Relaxed structures: Fm-3m K2S(111) on F-43m CdTe(110)

5 cells of K2S(111) on 4 of CdTe(110), with [1-21] along [1-10]; the film is strained by +2.3% and +0.3% in the plane and −1.0% along its normal. The learned potential PET-MAD placed the film on the substrate, for up to three pairs of terminations. DFT then relaxed up to 6 Å on each side of the interface, with the rest of the substrate held and the rest of the film rigid, and the same atoms of each slab alone.

The interface (40 Cd, 50 K, 25 S and 40 Te atoms), relaxed in r2SCAN+rVV10:
155
Lattice="-9.2304 0 0 -4.6152 -13.0538 0 0 0 56" pbc="T T F"
Te -9.233 -8.013 6.537
Te -4.618 -8.013 6.537
Te -9.233 -1.486 6.537
Te -4.618 -1.486 6.537
Cd -11.542 -9.321 7.343
Cd -6.927 -9.321 7.343
Cd -6.927 -2.794 7.343
Cd -2.311 -2.794 7.343
Cd -9.232 -6.595 8.957
Cd -4.616 -6.595 8.957
Cd -9.232 -0.068 8.957
Cd -4.616 -0.068 8.957
Te -11.541 -11.475 9.085
Te -6.926 -11.475 9.085
Te -6.926 -4.948 9.085
Te -2.31 -4.948 9.085
Cd -11.538 -9.79 11.347
Cd -6.923 -9.79 11.347
Te -9.23 -8.159 11.347
Te -4.615 -8.159 11.347
Cd -6.923 -3.264 11.347
Cd -2.308 -3.264 11.347
Te -9.23 -1.632 11.347
Te -4.615 -1.632 11.347
Te -11.538 -11.422 13.655
Te -6.923 -11.422 13.655
Cd -9.23 -6.527 13.655
Cd -4.615 -6.527 13.655
Te -6.923 -4.895 13.655
Te -2.308 -4.895 13.655
Cd -4.615 0 13.655
Cd 0 0 13.655
Cd -11.538 -9.79 15.962
Cd -6.923 -9.79 15.962
Te -9.23 -8.159 15.962
Te -4.615 -8.159 15.962
Cd -6.923 -3.264 15.962
Cd -2.308 -3.264 15.962
Te -9.23 -1.632 15.962
Te -4.615 -1.632 15.962
Te -11.538 -11.422 18.27
Te -6.923 -11.422 18.27
Cd -9.23 -6.527 18.27
Cd -4.615 -6.527 18.27
Te -6.923 -4.895 18.27
Te -2.308 -4.895 18.27
Cd -4.615 0 18.27
Cd 0 0 18.27
Cd -11.538 -9.79 20.578
Cd -6.923 -9.79 20.578
Te -9.23 -8.159 20.578
Te -4.615 -8.159 20.578
Cd -6.923 -3.264 20.578
Cd -2.308 -3.264 20.578
Te -9.23 -1.632 20.578
Te -4.615 -1.632 20.578
Te -11.538 -11.422 22.885
Te -6.923 -11.422 22.885
Cd -9.23 -6.527 22.885
Cd -4.615 -6.527 22.885
Te -6.923 -4.895 22.885
Te -2.308 -4.895 22.885
Cd -4.615 0 22.885
Cd 0 0 22.885
Te -9.211 -8.219 25.138
Te -4.601 -1.692 25.143
Cd -11.552 -9.814 25.224
Te -4.625 -8.163 25.21
Cd -6.915 -3.323 25.25
Te -9.221 -1.653 25.188
Cd -6.891 -9.886 25.301
Cd -2.284 -3.343 25.287
Cd -9.293 -6.057 26.847
Cd -9.299 -12.619 26.901
Cd -4.614 -12.587 27.008
Cd -4.617 -6.123 27.14
Te -6.989 -4.769 27.64
Te -6.976 -11.337 27.714
Te -11.556 -11.203 27.655
Te -2.305 -4.711 27.753
K -5.678 -9.442 30.448
K -1.091 -1.694 30.398
K -10.264 -6.854 30.536
K -10.22 -12.034 30.726
K -5.624 -4.147 30.688
S -4.123 -6.835 31.415
S -13.366 -12.091 31.473
S -8.726 -9.414 31.59
S -8.747 -4.23 31.581
S -4.089 -1.585 31.559
K -11.828 -9.442 32.544
K -7.137 -12.045 32.56
K -7.189 -6.831 32.561
K -2.54 -4.216 32.565
K -7.239 -1.613 32.567
K -13.369 -12.061 34.694
K -8.749 -9.443 34.723
K -4.137 -6.834 34.675
K -8.752 -4.229 34.727
K -4.132 -1.605 34.709
S -7.203 -12.055 35.731
S -11.819 -9.445 35.731
S -7.203 -6.834 35.731
S -2.588 -4.223 35.731
S -7.203 -1.612 35.731
K -10.271 -12.057 36.77
K -5.656 -9.447 36.77
K -10.271 -6.836 36.77
K -5.656 -4.225 36.77
K -1.041 -1.614 36.77
K -7.208 -12.057 38.904
K -11.823 -9.446 38.904
K -7.208 -6.836 38.904
K -2.593 -4.225 38.904
K -7.208 -1.614 38.904
S -10.28 -12.055 39.94
S -5.665 -9.445 39.94
S -10.28 -6.834 39.94
S -5.665 -4.223 39.94
S -1.05 -1.612 39.94
K -13.348 -12.057 40.978
K -8.733 -9.447 40.978
K -4.118 -6.836 40.978
K -8.733 -4.225 40.978
K -4.118 -1.614 40.978
K -10.285 -12.057 43.113
K -5.67 -9.446 43.113
K -10.285 -6.836 43.113
K -5.67 -4.225 43.113
K -1.054 -1.614 43.113
S -13.357 -12.055 44.149
S -8.742 -9.445 44.149
S -4.127 -6.834 44.149
S -8.742 -4.223 44.149
S -4.127 -1.612 44.149
K -7.201 -12.059 45.164
K -11.816 -9.448 45.164
K -7.201 -6.838 45.164
K -2.586 -4.227 45.164
K -7.201 -1.616 45.164
K -13.358 -12.047 47.293
K -8.743 -9.437 47.293
K -4.127 -6.826 47.293
K -8.743 -4.215 47.293
K -4.127 -1.604 47.293
S -7.205 -12.051 48.346
S -11.82 -9.441 48.346
S -7.205 -6.83 48.346
S -2.59 -4.219 48.346
S -7.205 -1.608 48.346
K -10.281 -12.053 49.364
K -5.666 -9.442 49.364
K -10.281 -6.831 49.364
K -5.666 -4.221 49.364
K -1.051 -1.61 49.364

The strained slab of Fm-3m K2S(111) alone (50 K and 25 S atoms), relaxed in r2SCAN+rVV10:
75
Lattice="-9.2304 0 0 -4.6152 -13.0538 0 0 0 32" pbc="T T F"
K -10.262 -12.054 6.569
K -5.65 -9.45 6.578
K -10.267 -6.833 6.572
K -5.653 -4.226 6.586
K -1.033 -1.614 6.572
S -13.337 -12.063 7.599
S -8.724 -9.449 7.6
S -4.108 -6.84 7.603
S -8.725 -4.226 7.603
S -4.11 -1.616 7.601
K -7.174 -1.622 8.647
K -7.18 -12.063 8.653
K -11.796 -9.454 8.652
K -7.182 -6.842 8.653
K -2.563 -4.228 8.653
K -13.358 -12.064 10.78
K -8.751 -9.448 10.784
K -4.132 -6.833 10.784
K -8.745 -4.225 10.782
K -4.134 -1.618 10.788
S -7.2 -12.06 11.798
S -11.816 -9.449 11.798
S -7.2 -6.839 11.798
S -2.585 -4.228 11.798
S -7.2 -1.617 11.798
K -10.268 -12.062 12.836
K -5.653 -9.451 12.836
K -10.268 -6.841 12.836
K -5.653 -4.23 12.836
K -1.038 -1.619 12.836
K -7.205 -12.062 14.971
K -11.82 -9.451 14.971
K -7.205 -6.84 14.971
K -2.59 -4.229 14.971
K -7.205 -1.619 14.971
S -10.277 -12.06 16.007
S -5.662 -9.449 16.007
S -10.277 -6.839 16.007
S -5.662 -4.228 16.007
S -1.047 -1.617 16.007
K -13.345 -12.062 17.045
K -8.73 -9.451 17.045
K -4.115 -6.841 17.045
K -8.73 -4.23 17.045
K -4.115 -1.619 17.045
K -10.282 -12.062 19.18
K -5.667 -9.451 19.18
K -10.282 -6.84 19.18
K -5.667 -4.229 19.18
K -1.052 -1.619 19.18
S -13.354 -12.06 20.215
S -8.739 -9.449 20.215
S -4.123 -6.839 20.215
S -8.739 -4.228 20.215
S -4.123 -1.617 20.215
K -7.198 -12.064 21.23
K -11.813 -9.453 21.23
K -7.198 -6.842 21.23
K -2.583 -4.231 21.23
K -7.198 -1.621 21.23
K -13.355 -12.052 23.36
K -8.74 -9.441 23.36
K -4.124 -6.83 23.36
K -8.74 -4.22 23.36
K -4.124 -1.609 23.36
S -7.202 -12.056 24.412
S -11.817 -9.445 24.412
S -7.202 -6.835 24.412
S -2.587 -4.224 24.412
S -7.202 -1.613 24.412
K -10.278 -12.057 25.431
K -5.663 -9.447 25.431
K -10.278 -6.836 25.431
K -5.663 -4.225 25.431
K -1.048 -1.615 25.431
